Relaxed surfaces of ZrOsSi (Pnma)

Miller indices refer to the conventional cell with roughly a = 6.5 Å, b = 4.0 Å, c = 7.4 Å. A slab's termination, or an adsorbate's site, needn't be the most stable one. Unless it was free, the lattice is the bulk crystal's, which may come from another functional.

A (101) slab (12 Os, 12 Si and 12 Zr atoms), relaxed in r2SCAN:
36
Lattice="4.0712 0 0 0 9.8179 0 0 0 27.9396" pbc="T T F"
Si 1.018 7.075 7.579
Zr 1.018 4.263 7.671
Zr 3.053 9.278 7.767
Os 3.053 2.338 8.185
Si 1.018 1.193 8.564
Os 3.053 6.57 8.668
Os 1.018 8.663 9.47
Si 3.053 4.301 9.563
Os 1.018 3.11 10.194
Zr 3.053 1.03 10.623
Zr 1.018 5.962 10.678
Si 3.053 7.898 10.71
Si 1.018 1.874 12.374
Zr 3.053 3.826 12.439
Zr 1.018 8.804 12.471
Os 3.053 6.668 12.891
Os 3.053 1.083 13.49
Si 1.018 5.465 13.536
Os 1.018 3.142 14.45
Si 3.053 8.578 14.404
Os 1.018 7.375 15.049
Zr 1.018 0.399 15.501
Zr 3.053 5.239 15.468
Si 3.053 2.351 15.565
Si 1.018 6.145 17.23
Zr 1.018 3.195 17.317
Zr 3.053 8.081 17.261
Os 3.053 1.115 17.746
Si 1.018 9.742 18.376
Os 3.053 5.38 18.469
Os 1.018 7.473 19.272
Si 3.053 3.032 19.376
Os 1.018 1.887 19.755
Zr 1.018 4.765 20.173
Zr 3.053 9.779 20.268
Si 3.053 6.968 20.361

A (100) slab (16 Os, 16 Si and 16 Zr atoms), relaxed in r2SCAN:
48
Lattice="4.0712 0 0 0 14.8203 0 0 0 27.9881" pbc="T T F"
Zr 3.053 1.88 7.745
Zr 1.018 12.566 7.98
Os 1.018 0.47 8.687
Si 3.053 6.318 8.673
Os 1.018 7.764 8.83
Si 3.053 14.058 9.054
Si 1.018 2.94 9.315
Si 1.018 10.198 9.389
Os 3.053 11.619 9.607
Os 3.053 4.119 9.708
Zr 3.053 8.717 10.574
Zr 1.018 6.015 10.655
Zr 3.053 1.467 10.845
Zr 1.018 13.538 11.008
Os 1.018 3.249 11.798
Os 1.018 10.709 11.791
Si 3.053 4.608 12.068
Si 3.053 12.004 12.105
Si 1.018 8.283 12.572
Si 1.018 0.947 12.723
Os 3.053 6.951 12.921
Os 3.053 14.376 12.995
Zr 1.018 5.076 13.941
Zr 3.053 9.737 13.865
Zr 3.053 2.335 14.047
Zr 1.018 12.493 14.124
Os 1.018 7.854 14.993
Os 1.018 0.459 15.068
Si 3.053 6.463 15.265
Si 3.053 13.947 15.416
Si 1.018 2.802 15.92
Si 1.018 10.226 15.883
Os 3.053 4.161 16.19
Os 3.053 11.522 16.197
Zr 3.053 8.692 16.98
Zr 1.018 5.943 17.144
Zr 3.053 1.395 17.333
Zr 1.018 13.514 17.414
Os 1.018 3.291 18.28
Os 1.018 10.612 18.381
Si 3.053 12.032 18.599
Si 3.053 4.47 18.673
Si 1.018 8.172 18.934
Os 3.053 14.466 19.158
Si 1.018 1.092 19.315
Os 3.053 6.941 19.301
Zr 3.053 9.665 20.008
Zr 1.018 5.531 20.243

A (001) slab (8 Os, 8 Si and 8 Zr atoms), relaxed in r2SCAN:
24
Lattice="4.0712 0 0 0 6.4406 0 0 0 28.8683" pbc="T T F"
Zr 1.018 3.482 7.624
Si 3.053 1.292 8.119
Os 3.053 5.24 8.528
Os 1.018 1.016 9.305
Si 1.018 5.108 9.854
Zr 3.053 3.178 10.244
Zr 3.053 6.397 11.227
Si 1.018 1.856 11.684
Os 1.018 4.25 12.144
Os 3.053 2.176 13.015
Si 3.053 4.579 13.479
Zr 1.018 0.066 13.947
Zr 1.018 3.287 14.921
Si 3.053 1.358 15.389
Os 3.053 5.397 15.853
Os 1.018 1.03 16.724
Si 1.018 5.077 17.185
Zr 3.053 3.177 17.642
Zr 3.053 6.398 18.624
Si 1.018 1.888 19.014
Os 1.018 4.236 19.563
Os 3.053 2.02 20.34
Si 3.053 4.512 20.75
Zr 1.018 0.262 21.244

A (112) slab (20 Os, 20 Si and 20 Zr atoms), relaxed in r2SCAN:
60
Lattice="7.6194 0 0 -3.2688 10.1134 0 0 0 26.5685" pbc="T T F"
Si 2.599 2.539 7.727
Si -0.164 5.1 7.694
Os 1.215 7.111 7.816
Zr 4.784 4.16 8.014
Zr 3.225 9.299 8.083
Os 1.784 0.381 8.276
Os 4.646 1.363 8.454
Zr -0.083 2.395 8.578
Si 3.378 6.57 8.702
Zr -1.585 7.372 8.654
Si 0.494 9.216 8.706
Os 1.928 4.573 8.841
Os -0.924 4.82 10.048
Si 0.443 0.185 10.236
Si 5.367 2.802 10.336
Zr 1.145 6.998 10.412
Zr 2.637 1.917 10.47
Os 4 8.063 10.679
Os -0.77 9.095 10.85
Zr 5.328 0.078 11.011
Zr 3.832 5.107 11.091
Si 1.144 4.286 11.21
Si -1.593 6.847 11.353
Os -0.192 2.241 11.483
Os 4.556 2.442 12.573
Si 2.638 7.957 12.719
Si 3.183 0.42 12.789
Zr -1.03 4.606 13.002
Zr -2.8 9.694 12.971
Os 1.856 5.685 13.194
Os 4.67 6.771 13.375
Zr 1.707 2.762 13.597
Zr -0.063 7.849 13.567
Si 6.611 1.922 13.779
Si 3.888 4.498 13.849
Os 1.97 10.014 13.995
Os 2.367 0.101 15.086
Si 0.5 5.608 15.216
Si -2.237 8.169 15.359
Zr 2.694 7.348 15.477
Zr 4.467 2.264 15.557
Os -0.323 3.36 15.719
Os 2.526 4.392 15.89
Zr 7.158 0.425 16.099
Zr 5.381 5.458 16.156
Si 1.159 9.653 16.233
Si 1.733 2.157 16.332
Os -0.169 7.635 16.52
Os 4.598 7.882 17.728
Si 6.032 3.239 17.862
Zr 0.491 5.083 17.914
Si 3.148 5.885 17.866
Zr -1.01 10.06 17.99
Os 5.148 0.979 18.114
Os 0.391 1.961 18.292
Zr 3.3 3.156 18.486
Zr 1.742 8.295 18.555
Os 5.311 5.344 18.753
Si 3.927 9.916 18.841
Si -0.93 7.355 18.874
